Relaxed point defects in PbWO4 (I41/a)

Each is one defect in a periodic cell, named by the atoms that it adds and removes. Nearby atoms may have rearranged, and its site needn't be the most stable one. Unless it was free, the lattice is the bulk crystal's, which may come from another functional.

O in place of one W atom (O41Pb10W9, charge +1, atomic moments summing to 0.9 μB), loosely relaxed in r2SCAN:
60
Lattice="-8.2218 -2.7406 6.015 -8.2218 -2.7406 -6.015 2.7406 -8.2218 6.015" pbc="T T T"
O -7.491 -5.474 -3.524
O -6.197 -2.855 -2.376
Pb -8.208 -4.115 -1.486
W -5.504 -6.738 -1.443
O -9.941 -7.756 -0.68
O -12.314 -6.113 -0.687
O -1.256 -0.726 -0.685
O -6.763 -5.805 -0.548
O -4.174 -2.105 -0.49
O -4.299 -4.874 0.457
O -1.35 -3.36 0.536
O -7.361 -8.254 0.565
O -9.525 -5.233 0.584
O -6.751 -3.241 0.557
O -4.311 -10.348 0.925
Pb -2.685 -1.354 1.369
W -10.95 -9.535 1.478
Pb -2.697 -6.996 1.509
W -5.528 -4.124 1.504
Pb -13.75 -6.851 1.614
W -10.757 -4.337 1.602
Pb -8.213 -6.861 1.686
O -5.161 -9.707 1.818
O -10.105 -8.183 2.357
O -6.458 -5.42 2.412
O -6.046 -10.53 2.485
O -11.759 -5.498 2.535
O -0.798 -5.4 2.52
O -4.703 -2.872 2.505
O -4.528 -8.735 2.62
O -9.031 -5.57 3.233
O -3.704 -5.41 3.275
O -1.959 -2.896 3.377
O -8.792 -10.852 3.497
O -1.985 -8.405 3.475
O -12.866 -8.313 3.489
O -7.352 -2.726 3.519
O -7.539 -8.088 3.584
W -8.277 -4.108 4.214
W -2.869 -4.155 4.288
Pb -10.897 -12.309 4.44
W -2.75 -9.647 4.507
W -8.157 -9.525 4.51
Pb -10.997 -6.916 4.539
Pb -5.534 -6.84 4.564
Pb 0.008 -6.622 4.729
O -7.07 -4.879 5.252
O -6.842 -10.2 5.512
O -9.537 -8.948 5.487
O -4.014 -8.844 5.488
O -12.505 -10.321 5.557
O -1.531 -7.611 6.463
O -9.143 -11.682 6.581
O -7.016 -7.524 6.553
O -4.125 -6.147 6.581
Pb -5.471 -9.489 7.542
W -8.29 -6.805 7.582
O -7.132 -11.342 8.615
O -3.366 -8.082 8.565
O -6.302 -7.984 9.583

O in place of one W atom (O41Pb10W9, charge -3, atomic moments summing to 0.9 μB), loosely relaxed in r2SCAN:
60
Lattice="-8.2218 -2.7406 6.015 -8.2218 -2.7406 -6.015 2.7406 -8.2218 6.015" pbc="T T T"
O -7.233 -2.459 -5.239
O -7.57 -5.55 -3.52
O -6.306 -2.784 -2.349
Pb -8.186 -4.059 -1.41
W -5.603 -6.964 -1.181
O -4.264 -2.126 -0.692
O -12.366 -6.137 -0.585
O -9.731 -7.543 -0.512
O -1.437 -0.582 -0.53
O -6.607 -5.551 -0.255
O -6.707 -8.027 -0.037
O -1.373 -3.332 0.483
O -4.154 -4.869 0.552
O -9.803 -4.797 0.58
O -7.011 -3.215 0.613
W -5.65 -4.216 1.337
Pb -2.877 -1.451 1.256
W -10.918 -9.686 1.414
Pb -8.167 -6.849 1.386
O -5.479 -10.108 1.523
Pb -2.737 -7.046 1.639
Pb -13.78 -6.989 1.736
W -10.987 -4.081 1.701
O -6.207 -11.015 2.234
O -4.909 -2.962 2.382
O -10.276 -8.447 2.505
O -11.759 -5.545 2.463
O -6.274 -5.433 2.501
O -0.825 -5.381 2.493
O -3.987 -8.375 3.13
O -1.463 -8.542 3.355
O -7.47 -8.299 3.357
O -9.084 -5.173 3.397
O -2.125 -2.895 3.434
O -8.906 -10.953 3.553
O -3.54 -5.521 3.567
O -7.481 -2.664 3.676
O -13.117 -8.291 3.776
W -2.818 -9.458 4.275
W -8.163 -9.566 4.422
Pb -5.368 -6.987 4.435
Pb -10.917 -12.317 4.457
Pb -11.226 -6.938 4.511
Pb 0.163 -6.753 4.505
W -2.831 -4.144 4.484
W -8.306 -4.029 4.52
O -12.255 -10.37 5.415
O -6.784 -10.201 5.38
O -9.403 -8.842 5.466
O -7.091 -4.918 5.463
O -3.668 -8.69 5.682
O -7.017 -7.57 6.531
O -1.246 -7.485 6.497
O -4.026 -6.125 6.539
O -9.455 -11.592 6.603
Pb -5.459 -9.54 7.533
W -8.312 -6.831 7.502
O -7.283 -10.929 8.449
O -3.332 -8.281 8.448
O -6.199 -7.932 9.456

Pb in place of one O atom (O39Pb11W10, charge -2), loosely relaxed in r2SCAN:
60
Lattice="-8.2218 -2.7406 6.015 -8.2218 -2.7406 -6.015 2.7406 -8.2218 6.015" pbc="T T T"
O -7.382 -5.431 -3.478
O -10.022 -5.556 -2.591
O -6.098 -2.795 -2.331
W -5.487 -6.778 -1.481
Pb -8.201 -3.987 -1.513
O -12.034 -6.229 -0.707
O -1.416 -0.64 -0.743
O -9.601 -7.668 -0.521
O -6.739 -6.003 -0.451
O -4.066 -2.256 -0.337
O -4.185 -5.01 0.41
O -6.591 -3.194 0.419
O -9.538 -4.873 0.475
O -1.31 -3.347 0.607
O -7.2 -8.852 0.672
W -5.364 -4.083 1.391
Pb -2.577 -1.335 1.423
Pb -2.908 -7.356 1.512
Pb -8.269 -6.785 1.451
W -10.797 -4.168 1.544
W -10.818 -9.71 1.552
Pb -13.358 -6.988 1.56
W -5.902 -9.199 1.919
O -10.106 -8.32 2.446
O -11.655 -5.49 2.429
O -4.452 -2.896 2.389
O -5.004 -7.686 2.51
O -6.237 -5.187 2.478
O -0.854 -5.219 2.777
O -6.484 -10.454 3.144
O -9.132 -5.213 3.226
O -7.414 -2.748 3.336
O -9.035 -10.744 3.396
O -3.442 -5.513 3.452
O -1.959 -8.541 3.592
O -12.818 -8.27 3.596
O -7.478 -8.078 3.704
Pb -10.663 -12.44 4.315
W -2.537 -4.224 4.316
W -8.283 -4.018 4.274
W -8.145 -9.581 4.476
Pb -5.465 -6.644 4.524
Pb -10.839 -6.983 4.597
Pb 0.015 -6.875 4.567
W -2.68 -9.734 4.709
O -7.16 -4.974 5.257
O -9.517 -8.918 5.43
O -12.479 -10.365 5.47
O -4.044 -8.862 5.488
O -7.023 -10.326 5.662
O -9.29 -11.733 6.476
O -1.421 -7.806 6.487
O -3.825 -6.234 6.535
Pb -12.346 -13.144 6.616
O -7.064 -7.595 6.732
Pb -5.523 -9.475 7.525
W -8.274 -6.757 7.719
O -7.409 -10.985 8.499
O -3.489 -8.177 8.551
O -6.297 -8.028 9.538

Pb in place of one O atom (O39Pb11W10, charge +3, atomic moments summing to 0.9 μB), loosely relaxed in r2SCAN:
60
Lattice="-8.2218 -2.7406 6.015 -8.2218 -2.7406 -6.015 2.7406 -8.2218 6.015" pbc="T T T"
O -7.331 -5.659 -3.544
O -10.002 -5.643 -2.631
O -6.155 -2.492 -2.27
Pb -8.08 -4.168 -1.495
W -5.464 -6.907 -1.442
O -12.06 -5.898 -0.604
O -1.18 -0.562 -0.629
O -9.687 -7.634 -0.519
O -6.748 -6.091 -0.475
O -4.057 -2.154 -0.418
O -6.65 -3.15 0.412
O -9.394 -4.936 0.486
O -4.169 -4.792 0.456
O -1.287 -3.296 0.475
O -7.073 -8.951 0.665
W -10.664 -3.866 1.208
Pb -8.34 -6.765 1.412
W -5.458 -4.001 1.448
Pb -2.597 -1.426 1.433
Pb -2.834 -6.43 1.479
Pb -3.013 -9.624 1.61
Pb -13.645 -7.253 1.599
O -11.746 -5.023 2.054
O -5.931 -11.038 2.301
W -6.364 -9.331 2.251
O -10.168 -8.551 2.286
O -0.797 -5.417 2.445
O -6.251 -5.269 2.401
O -4.914 -8.296 2.484
O -4.615 -2.78 2.474
O -7.376 -2.862 3.358
O -12.88 -8.419 3.521
O -2.1 -8.382 3.512
O -8.925 -5.476 3.537
O -3.569 -5.336 3.54
O -9.049 -11.119 3.603
O -7.472 -8.889 3.641
Pb -10.952 -12.429 4.23
W -8.16 -4.103 4.403
W -2.657 -4.061 4.445
Pb 0.057 -6.879 4.503
Pb -10.916 -6.773 4.452
Pb -5.486 -6.695 4.554
W -2.676 -9.478 4.823
W -8.58 -9.958 4.909
O -9.674 -8.633 5.475
O -6.86 -4.74 5.484
O -12.454 -10.406 5.603
O -4.033 -8.635 5.689
O -7.07 -10.708 5.807
O -1.6 -7.806 6.248
O -9.397 -11.183 6.369
O -7.029 -7.623 6.461
O -4.16 -6.071 6.516
W -2.801 -7 7.337
Pb -5.507 -9.527 7.519
W -8.253 -6.852 7.493
O -7.268 -11.121 8.546
O -3.483 -8.224 8.455
O -6.239 -8.211 9.638

Pb in place of one O atom (O39Pb11W10, charge +1, atomic moments summing to 0.6 μB), loosely relaxed in r2SCAN:
60
Lattice="-8.2218 -2.7406 6.015 -8.2218 -2.7406 -6.015 2.7406 -8.2218 6.015" pbc="T T T"
O -7.358 -5.572 -3.542
O -10.079 -5.655 -2.57
O -6.274 -2.513 -2.532
Pb -8.17 -4.11 -1.635
W -5.425 -6.899 -1.491
O -1.278 -0.673 -0.58
O -9.581 -7.688 -0.507
O -12.066 -6.057 -0.537
O -6.653 -6.051 -0.49
O -4.164 -2.25 -0.463
O -6.603 -3.118 0.182
O -6.878 -8.958 0.395
O -9.511 -4.978 0.427
O -4.104 -4.927 0.443
O -1.203 -3.367 0.497
Pb -3.775 -9.722 1.23
W -10.801 -4 1.257
W -5.418 -3.978 1.252
Pb -8.205 -6.649 1.413
Pb -2.608 -1.44 1.415
W -10.871 -9.648 1.53
Pb -13.46 -7.049 1.501
Pb -2.809 -6.701 1.569
W -6.389 -9.181 2.077
O -11.698 -5.201 2.193
O -6.342 -5.073 2.274
O -4.665 -2.781 2.356
O -6.44 -10.95 2.524
O -10.068 -8.393 2.499
O -5.314 -7.744 2.472
O -0.796 -5.375 2.565
O -12.806 -8.397 3.53
O -8.874 -5.465 3.514
O -7.468 -2.755 3.51
O -9.044 -10.972 3.612
O -3.512 -5.415 3.576
O -2.056 -8.383 3.693
O -7.313 -8.777 3.867
Pb -10.885 -12.48 4.251
Pb -10.828 -6.882 4.503
Pb -0.005 -6.94 4.496
W -2.613 -4.156 4.495
W -8.179 -4.103 4.461
Pb -5.441 -6.775 4.635
W -2.786 -9.632 4.704
W -8.362 -9.907 4.865
O -12.415 -10.505 5.497
O -6.874 -4.736 5.51
O -9.564 -8.765 5.565
O -4.085 -8.705 5.574
O -6.968 -10.671 5.8
O -9.329 -11.32 6.272
O -1.423 -7.727 6.536
O -6.947 -7.687 6.596
O -3.913 -6.07 6.555
Pb -5.482 -9.552 7.534
W -8.198 -6.869 7.577
O -7.364 -11.122 8.486
O -3.458 -8.167 8.54
O -6.272 -8.107 9.53

Pb in place of one O atom (O39Pb11W10, charge -1, atomic moments summing to 0.7 μB), loosely relaxed in r2SCAN:
60
Lattice="-8.2218 -2.7406 6.015 -8.2218 -2.7406 -6.015 2.7406 -8.2218 6.015" pbc="T T T"
O -7.389 -5.431 -3.495
O -10.033 -5.556 -2.596
O -6.126 -2.766 -2.406
W -5.471 -6.827 -1.476
Pb -8.195 -4.028 -1.51
O -12.04 -6.223 -0.698
O -1.395 -0.627 -0.718
O -9.604 -7.666 -0.522
O -6.727 -6.031 -0.475
O -4.086 -2.258 -0.374
O -4.189 -5.037 0.414
O -6.59 -3.206 0.386
O -9.551 -4.87 0.471
O -1.315 -3.354 0.594
O -7.134 -8.813 0.65
Pb -8.281 -6.767 1.439
W -5.367 -4.077 1.375
Pb -2.583 -1.351 1.398
Pb -2.917 -7.248 1.544
W -10.809 -4.169 1.546
W -10.816 -9.707 1.568
Pb -13.326 -7.043 1.583
W -5.923 -9.183 1.953
O -11.66 -5.51 2.42
O -4.462 -2.875 2.369
O -10.083 -8.338 2.469
O -5.035 -7.643 2.509
O -6.259 -5.146 2.472
O -0.856 -5.225 2.767
O -6.442 -10.478 3.126
O -9.127 -5.217 3.221
O -9.019 -10.775 3.422
O -7.422 -2.702 3.403
O -3.448 -5.504 3.456
O -1.963 -8.517 3.582
O -12.793 -8.328 3.586
O -7.474 -8.103 3.704
Pb -10.622 -12.438 4.281
W -2.542 -4.216 4.323
W -8.292 -4.018 4.274
W -8.161 -9.583 4.5
Pb -0.002 -6.879 4.543
Pb -5.477 -6.637 4.536
Pb -10.837 -6.972 4.601
W -2.695 -9.73 4.668
O -7.16 -4.941 5.274
O -12.5 -10.471 5.495
O -9.524 -8.924 5.455
O -4.042 -8.859 5.47
O -7.022 -10.328 5.662
O -9.303 -11.72 6.493
O -1.423 -7.781 6.491
O -3.852 -6.211 6.584
Pb -12.292 -13.094 6.662
O -7.064 -7.603 6.724
Pb -5.522 -9.487 7.519
W -8.276 -6.762 7.707
O -7.409 -10.997 8.512
O -3.463 -8.195 8.564
O -6.298 -8.036 9.525

Pb in place of one W atom (O40Pb11W9, charge -2), loosely relaxed in r2SCAN:
60
Lattice="-8.2218 -2.7406 6.015 -8.2218 -2.7406 -6.015 2.7406 -8.2218 6.015" pbc="T T T"
O -7.472 -5.482 -3.569
O -6.408 -2.676 -2.689
O -10.233 -5.55 -2.494
Pb -8.26 -4.059 -1.577
W -5.551 -6.981 -1.231
O -4.435 -2.155 -0.755
O -9.658 -7.581 -0.52
O -12.267 -6.122 -0.523
O -6.813 -5.916 -0.453
O -1.301 -0.442 -0.316
O -6.725 -8.38 0.311
O -15.203 -5.328 0.314
O -4.238 -4.855 0.453
O -9.777 -4.819 0.49
O -1.24 -3.371 0.457
O -6.863 -3.32 0.573
Pb -13.757 -6.887 1.45
Pb -8.164 -6.819 1.45
W -10.933 -9.651 1.538
Pb -5.483 -9.593 1.5
W -10.991 -4.054 1.541
W -5.538 -4.141 1.461
Pb -2.707 -6.912 1.555
Pb -2.773 -1.315 1.554
O -6.227 -5.478 2.444
O -10.22 -8.349 2.545
O -0.707 -5.294 2.52
O -4.772 -2.93 2.515
O -11.703 -5.352 2.552
O -6.7 -10.829 2.692
O -4.27 -8.351 2.688
O -7.296 -8.287 3.321
O -9.158 -10.927 3.456
O -1.809 -8.259 3.457
O -3.472 -5.419 3.525
O -7.455 -2.829 3.606
O -12.915 -8.547 3.763
O -9.007 -5.156 3.768
W -8.091 -9.663 4.23
W -2.869 -9.523 4.236
Pb -5.443 -6.901 4.434
Pb -10.956 -6.857 4.511
W -2.741 -4.113 4.508
Pb -11.012 -12.372 4.58
Pb 0.053 -6.813 4.583
W -8.149 -3.98 4.787
O -9.27 -8.806 5.248
O -6.945 -10.361 5.413
O -4.023 -8.825 5.411
O -6.883 -5.044 5.56
O -12.401 -10.523 5.694
O -3.923 -6.144 6.499
O -9.59 -11.588 6.574
O -6.839 -7.641 6.594
O -1.373 -7.601 6.573
Pb -5.482 -9.593 7.514
W -8.163 -6.823 7.483
O -7.432 -10.948 8.442
O -3.532 -8.234 8.442
O -6.254 -8.128 9.62

Pb in place of one W atom (O40Pb11W9, charge -3, atomic moments summing to 0.9 μB), relaxed in r2SCAN:
60
Lattice="-8.2218 -2.7406 6.015 -8.2218 -2.7406 -6.015 2.7406 -8.2218 6.015" pbc="T T T"
O -7.489 -5.47 -3.574
O -6.403 -2.66 -2.703
O -10.235 -5.549 -2.492
Pb -8.267 -4.024 -1.58
W -5.587 -6.99 -1.202
O -4.444 -2.145 -0.794
O -9.658 -7.58 -0.521
O -12.265 -6.125 -0.523
O -6.785 -5.83 -0.432
O -1.285 -0.449 -0.305
O -6.782 -8.285 0.208
O -15.142 -5.417 0.208
O -9.786 -4.821 0.467
O -4.21 -4.823 0.474
O -1.268 -3.405 0.476
O -6.852 -3.293 0.591
Pb -13.767 -6.902 1.418
Pb -8.156 -6.801 1.42
W -10.934 -9.647 1.535
Pb -5.483 -9.593 1.5
W -10.988 -4.058 1.536
W -5.534 -4.139 1.465
Pb -2.691 -6.921 1.584
Pb -2.789 -1.307 1.586
O -6.211 -5.489 2.442
O -10.251 -8.322 2.526
O -11.668 -5.381 2.53
O -0.71 -5.284 2.542
O -4.769 -2.938 2.534
O -6.789 -10.89 2.797
O -4.178 -8.292 2.793
O -7.301 -8.304 3.309
O -9.244 -10.898 3.434
O -1.722 -8.288 3.437
O -3.468 -5.417 3.525
O -7.445 -2.848 3.578
O -12.927 -8.554 3.802
O -8.994 -5.15 3.803
W -8.082 -9.698 4.202
W -2.881 -9.489 4.207
Pb -5.436 -6.937 4.431
Pb -10.958 -6.857 4.51
W -2.739 -4.113 4.508
Pb -11.048 -12.377 4.583
Pb 0.084 -6.808 4.586
W -8.114 -3.97 4.813
O -9.265 -8.818 5.21
O -6.966 -10.369 5.441
O -4.005 -8.817 5.438
O -6.914 -5.13 5.582
O -12.416 -10.516 5.707
O -3.912 -6.142 6.48
O -9.601 -11.604 6.577
O -6.85 -7.669 6.61
O -1.362 -7.586 6.576
Pb -5.482 -9.593 7.516
W -8.168 -6.825 7.486
O -7.405 -10.961 8.426
O -3.559 -8.223 8.426
O -6.261 -8.11 9.594

W in place of one O atom (O39Pb10W11, charge +2), loosely relaxed in r2SCAN:
60
Lattice="-8.2218 -2.7406 6.015 -8.2218 -2.7406 -6.015 2.7406 -8.2218 6.015" pbc="T T T"
O -7.432 -5.515 -3.572
O -10.102 -5.564 -2.525
O -6.138 -2.646 -2.334
Pb -8.019 -4.148 -1.547
W -5.523 -6.98 -1.354
O -3.966 -2.132 -0.598
O -9.595 -7.642 -0.54
O -6.833 -6.017 -0.483
O -12.075 -5.931 -0.439
O -6.429 -8.572 0.274
O -4.232 -4.767 0.446
O -1.31 -3.367 0.505
O -6.668 -3.169 0.455
O -9.618 -4.978 0.702
W -5.357 -9.87 1.179
W -10.928 -3.947 1.316
Pb -13.652 -7.067 1.41
Pb -8.07 -6.948 1.383
Pb -2.8 -6.463 1.414
W -5.485 -4.015 1.495
Pb -2.718 -1.466 1.524
W -2.973 -9.581 2.192
O -10.173 -8.583 2.279
O -4.56 -8.471 2.322
O -6.031 -10.944 2.385
O -6.269 -5.333 2.413
O -11.965 -5.073 2.352
O -0.733 -5.374 2.517
O -4.63 -2.765 2.473
O -7.359 -2.894 3.356
O -9.13 -10.956 3.458
O -2.14 -8.121 3.506
O -13.036 -8.467 3.628
O -3.548 -5.25 3.567
O -7.322 -8.657 3.722
O -9.072 -5.23 3.773
Pb -5.5 -6.949 4.42
Pb -11.039 -6.746 4.417
Pb -11.009 -12.349 4.512
Pb 0.024 -6.755 4.484
W -2.668 -4.048 4.539
W -8.418 -9.748 4.566
W -8.058 -4.022 4.556
W -2.657 -9.423 4.758
O -9.711 -8.797 5.342
O -6.728 -4.875 5.406
O -12.288 -10.375 5.5
O -4.184 -8.803 5.519
O 1.965 -8.454 5.732
O -7.593 -10.775 5.847
O -1.724 -7.932 6.22
O -4.097 -6.148 6.429
O -6.99 -7.606 6.487
O -9.98 -11.571 6.741
W -2.842 -7.036 7.357
Pb -5.511 -9.56 7.533
W -8.222 -6.826 7.517
O -3.621 -8.26 8.419
O -7.499 -11.091 8.537
O -6.266 -8.173 9.545

W in place of one O atom (O39Pb10W11, charge +3, atomic moments summing to 0.8 μB), loosely relaxed in r2SCAN:
60
Lattice="-8.2218 -2.7406 6.015 -8.2218 -2.7406 -6.015 2.7406 -8.2218 6.015" pbc="T T T"
O -7.437 -5.52 -3.576
O -10.08 -5.627 -2.577
O -6.055 -2.733 -2.289
W -5.527 -6.886 -1.508
Pb -8.039 -4.153 -1.499
O -9.664 -7.682 -0.559
O -6.837 -6.061 -0.559
O -12.075 -5.921 -0.481
O -3.949 -2.15 -0.535
O -6.698 -8.709 0.543
O -4.308 -4.775 0.505
O -1.341 -3.383 0.531
O -6.655 -3.155 0.463
O -9.582 -4.899 0.607
W -5.538 -9.87 1.276
W -10.877 -3.887 1.292
Pb -13.656 -7.098 1.397
Pb -8.214 -6.921 1.403
Pb -2.878 -6.52 1.376
W -5.527 -3.995 1.559
Pb -2.755 -1.516 1.562
W -2.815 -9.707 2.301
O -4.47 -8.651 2.275
O -10.105 -8.555 2.275
O -11.821 -5.062 2.367
O -6.216 -10.871 2.53
O -0.782 -5.438 2.509
O -6.373 -5.306 2.454
O -4.602 -2.751 2.517
O -7.247 -2.88 3.223
O -9.147 -10.964 3.493
O -12.945 -8.396 3.504
O -2.039 -8.157 3.538
O -3.609 -5.281 3.54
O -7.416 -8.552 3.689
O -9.056 -5.169 3.821
Pb -5.475 -6.974 4.41
Pb -0.111 -6.789 4.382
W -7.874 -4.028 4.443
Pb -10.962 -12.292 4.457
Pb -11.008 -6.693 4.456
W -2.705 -4.073 4.494
W -8.443 -9.697 4.554
W -2.641 -9.442 4.814
O -6.549 -4.88 5.268
O -9.772 -8.819 5.35
O -12.489 -10.41 5.515
O -4.23 -8.845 5.456
O -7.566 -10.674 5.834
O -8.507 -2.939 5.801
O -1.773 -7.943 6.23
O -7.054 -7.571 6.472
O -4.098 -6.161 6.451
O -9.935 -11.561 6.785
W -2.824 -7.007 7.388
Pb -5.526 -9.514 7.493
W -8.266 -6.842 7.551
O -7.414 -11.038 8.506
O -3.605 -8.216 8.466
O -6.305 -8.136 9.496

W in place of one O atom (O39Pb10W11, charge +1, atomic moments summing to 0.9 μB), loosely relaxed in r2SCAN:
60
Lattice="-8.2218 -2.7406 6.015 -8.2218 -2.7406 -6.015 2.7406 -8.2218 6.015" pbc="T T T"
O -7.456 -5.539 -3.552
O -10.121 -5.585 -2.512
O -6.101 -2.682 -2.284
Pb -8.02 -4.127 -1.564
W -5.538 -6.983 -1.348
O -3.96 -2.148 -0.569
O -9.623 -7.652 -0.532
O -6.853 -6.001 -0.495
O -12.108 -5.953 -0.43
O -6.414 -8.54 0.244
O -4.243 -4.782 0.448
O -1.326 -3.358 0.515
O -6.681 -3.161 0.475
O -9.601 -4.965 0.668
W -5.341 -9.881 1.103
W -10.894 -3.932 1.324
Pb -13.7 -7.016 1.385
Pb -8.056 -6.957 1.363
Pb -2.824 -6.515 1.401
W -5.493 -4.025 1.498
Pb -2.713 -1.46 1.532
O -4.496 -8.503 2.22
O -5.965 -11.048 2.27
W -2.905 -9.639 2.277
O -10.158 -8.56 2.291
O -6.281 -5.35 2.408
O -11.882 -5.077 2.374
O -0.741 -5.391 2.49
O -4.645 -2.804 2.499
O -7.393 -2.873 3.369
O -9.11 -10.94 3.466
O -2.044 -8.112 3.54
O -3.559 -5.273 3.566
O -7.305 -8.657 3.697
O -13.048 -8.457 3.656
O -9.083 -5.208 3.785
Pb -5.514 -6.933 4.431
Pb -11.055 -6.738 4.423
Pb -0.006 -6.786 4.455
W -2.694 -4.065 4.546
Pb -11.07 -12.391 4.637
W -8.402 -9.736 4.565
W -8.111 -3.974 4.584
W -2.641 -9.403 4.788
O -9.695 -8.787 5.353
O -6.784 -4.859 5.43
O -12.276 -10.368 5.485
O -4.205 -8.789 5.486
O 1.781 -8.456 5.688
O -7.553 -10.749 5.84
O -1.716 -7.933 6.234
O -4.059 -6.132 6.4
O -6.996 -7.594 6.468
O -9.929 -11.564 6.772
W -2.83 -7.011 7.361
Pb -5.494 -9.544 7.536
W -8.232 -6.832 7.51
O -3.628 -8.221 8.414
O -7.447 -11.054 8.528
O -6.268 -8.153 9.524

W in place of one Pb atom (O40Pb9W11, charge +4), loosely relaxed in r2SCAN:
60
Lattice="-8.2218 -2.7406 6.015 -8.2218 -2.7406 -6.015 2.7406 -8.2218 6.015" pbc="T T T"
O -10.164 -5.58 -2.503
O -6.343 -2.553 -2.281
Pb -8.165 -4.284 -1.638
O -6.79 -6.313 -0.801
O -1.189 -0.524 -0.754
O -9.679 -7.641 -0.528
O -12.234 -6.042 -0.519
O -4.64 -2.158 -0.092
O -9.612 -5.068 0.417
O -4.295 -4.709 0.443
O -6.84 -8.961 0.526
O -7.068 -2.784 0.831
Pb -8.186 -6.949 1.334
Pb -13.703 -6.712 1.354
W -5.432 -3.724 1.407
W -5.478 -9.59 1.508
W -11.351 -9.564 1.57
Pb -2.86 -6.853 1.649
W -10.591 -4.125 1.561
Pb -2.628 -1.327 1.671
O -6.268 -4.977 2.336
O 0.818 -3.247 2.447
O -6.115 -10.969 2.467
O -4.86 -8.219 2.488
O -10.351 -8.469 2.567
O -0.964 -5.469 2.579
O -11.569 -5.228 2.564
O -4.519 -2.782 2.596
O -12.911 -8.715 3.096
O -8.99 -5.036 3.13
O -3.543 -5.393 3.533
O -8.721 -10.932 3.816
O -7.378 -8.429 3.77
O -2.223 -8.273 3.813
W -13.805 -9.863 4.169
W -8.144 -3.825 4.168
Pb -5.56 -6.677 4.373
Pb -10.877 -6.874 4.512
W -2.742 -4.11 4.507
Pb -10.799 -12.269 4.645
Pb -0.18 -6.92 4.64
W -3.036 -9.503 4.822
W -7.963 -9.688 4.855
O -12.537 -10.452 5.244
O -6.885 -4.581 5.182
O -4.488 -8.778 5.696
O -6.517 -10.413 5.774
O -9.183 -8.823 5.862
O -9.268 -6.239 6.442
O -4.071 -5.88 6.417
O -12.318 -12.95 6.558
O -9.093 -11.53 6.617
O -1.883 -7.653 6.641
O -6.679 -8.183 6.827
W -5.483 -9.618 7.515
W -8.21 -7.223 7.483
O -6.908 -10.783 8.23
O -4.093 -8.426 8.156
O -4.678 -10.591 9.289
O -6.319 -8.566 9.296
